Relaxed surfaces of PbCaMgTe3 (C2/m)

Miller indices refer to the conventional cell with roughly a = 7.7 Å, b = 13.3 Å, c = 7.8 Å, beta = 109.3°. A slab's termination, or an adsorbate's site, needn't be the most stable one. Unless it was free, the lattice is the bulk crystal's, which may come from another functional.

A (131) slab (8 Ca, 8 Mg, 8 Pb and 24 Te atoms), relaxed in r2SCAN:
48
Lattice="9.9833 0 0 -4.0053 11.9446 0 0 0 24.7854" pbc="T T F"
Te 7.582 2.366 7.511
Te -0.48 6.286 7.521
Te 5.341 8.612 7.482
Te 1.642 10.54 7.493
Te 1.273 0.588 7.577
Te 3.266 4.389 7.663
Pb 6.459 5.436 7.667
Ca 2.426 7.442 7.703
Pb -1.587 9.499 7.678
Ca 4.402 1.486 7.83
Mg 0.434 3.466 7.987
Mg 4.484 11.461 7.998
Mg 5.342 8.439 10.326
Pb 7.442 2.466 10.637
Mg 3.407 4.467 10.599
Ca 1.427 0.494 10.736
Te 6.276 5.577 10.719
Ca -0.539 6.467 10.675
Te -1.785 9.372 10.716
Pb 1.386 10.424 10.653
Te 0.553 3.522 10.821
Te 2.597 7.392 10.789
Te 4.458 11.29 10.879
Te 4.375 1.589 10.958
Te 3.49 4.396 13.827
Te -0.598 6.639 13.906
Te 7.313 2.463 13.965
Ca 6.438 5.491 14.05
Te 1.263 10.537 13.997
Te 1.589 0.408 14.066
Pb 0.423 3.518 14.149
Pb 2.474 7.506 14.133
Te 5.645 8.557 14.07
Ca 4.398 11.462 14.111
Mg 4.458 1.518 14.187
Mg -1.482 9.49 14.46
Mg 7.432 2.519 16.798
Mg -0.625 6.469 16.787
Ca 3.463 4.499 16.955
Pb 1.406 0.549 17.118
Te 4.599 1.596 17.123
Pb 5.447 8.43 17.107
Ca 1.434 10.487 17.082
Te 6.592 5.396 17.209
Te 0.283 3.619 17.274
Te 2.218 7.389 17.292
Te -1.481 9.318 17.303
Te 4.34 11.643 17.264

A (10-1) slab (8 Ca, 8 Mg, 8 Pb and 24 Te atoms), relaxed in r2SCAN:
48
Lattice="8.9489 0 0 0 13.3486 0 0 0 24.7022" pbc="T T F"
Te 2.313 4.427 7.43
Te 2.313 8.921 7.43
Te 2.517 0 7.535
Te 6.445 0 7.473
Te 6.621 4.39 7.474
Te 6.621 8.958 7.474
Pb 8.933 2.108 7.614
Pb 8.933 11.241 7.614
Ca 4.488 6.674 7.735
Ca 8.914 6.674 7.699
Mg 4.48 2.204 7.917
Mg 4.48 11.144 7.917
Mg 6.693 4.42 10.332
Mg 6.693 8.929 10.332
Ca 6.683 0 10.642
Pb 2.227 4.517 10.56
Pb 2.227 8.832 10.56
Ca 2.241 0 10.671
Te 4.552 2.336 10.748
Te 8.852 2.29 10.657
Te 4.552 11.012 10.748
Te 8.852 11.059 10.657
Te 4.707 6.674 10.841
Te 8.658 6.674 10.79
Te 1.97 0 13.861
Te 6.968 0 13.912
Te 2.126 4.338 13.954
Te 6.774 4.384 14.045
Ca 4.436 6.674 14.031
Te 2.126 9.011 13.954
Te 6.774 8.964 14.045
Pb 4.45 2.158 14.142
Ca 8.944 6.674 14.06
Pb 4.45 11.191 14.142
Mg 8.934 2.254 14.37
Mg 8.934 11.094 14.37
Mg 2.198 4.47 16.786
Mg 2.198 8.879 16.786
Ca 2.189 0 16.967
Ca 6.712 0 17.003
Pb 6.693 4.567 17.088
Pb 6.693 8.782 17.088
Te 0.056 2.284 17.228
Te 0.232 6.674 17.229
Te 4.161 6.674 17.167
Te 0.056 11.065 17.228
Te 4.364 2.247 17.273
Te 4.364 11.102 17.273

A (111) slab (6 Ca, 6 Mg, 6 Pb and 18 Te atoms), relaxed in r2SCAN:
36
Lattice="7.7084 0 0 -2.5743 11.5046 0 0 0 26.4223" pbc="T T F"
Te 2.986 8.639 7.439
Pb 7.095 0.551 7.622
Te 0.883 3.366 7.687
Mg 1.71 6.185 8.132
Te -0.754 7.265 8.803
Te 4.609 1.418 9.022
Ca 5.924 4.296 8.992
Ca 0.779 10.021 9.118
Pb 4.338 8.387 10.161
Te 3.228 5.381 10.347
Te -1.904 11.402 10.282
Mg 1.736 2.747 10.382
Mg 5.71 0.95 11.714
Te -0.683 3.677 11.793
Pb 0.465 6.722 11.752
Te 1.994 9.631 11.988
Te 3.183 2.071 12.892
Ca 4.47 4.956 13.211
Ca -0.671 10.709 13.211
Te 5.757 7.842 13.53
Te 6.946 0.282 14.434
Te 1.915 6.235 14.63
Pb 0.767 3.19 14.671
Mg 3.23 8.963 14.708
Mg -0.504 7.166 16.041
Te 5.712 4.532 16.075
Te 0.561 10.015 16.14
Pb 4.602 1.525 16.261
Ca -2.121 11.396 17.304
Ca 3.016 5.617 17.431
Te 4.332 8.494 17.4
Te 1.986 2.648 17.619
Mg -0.478 3.728 18.29
Te 0.349 6.547 18.735
Pb 1.845 9.361 18.8
Te 5.954 1.274 18.983
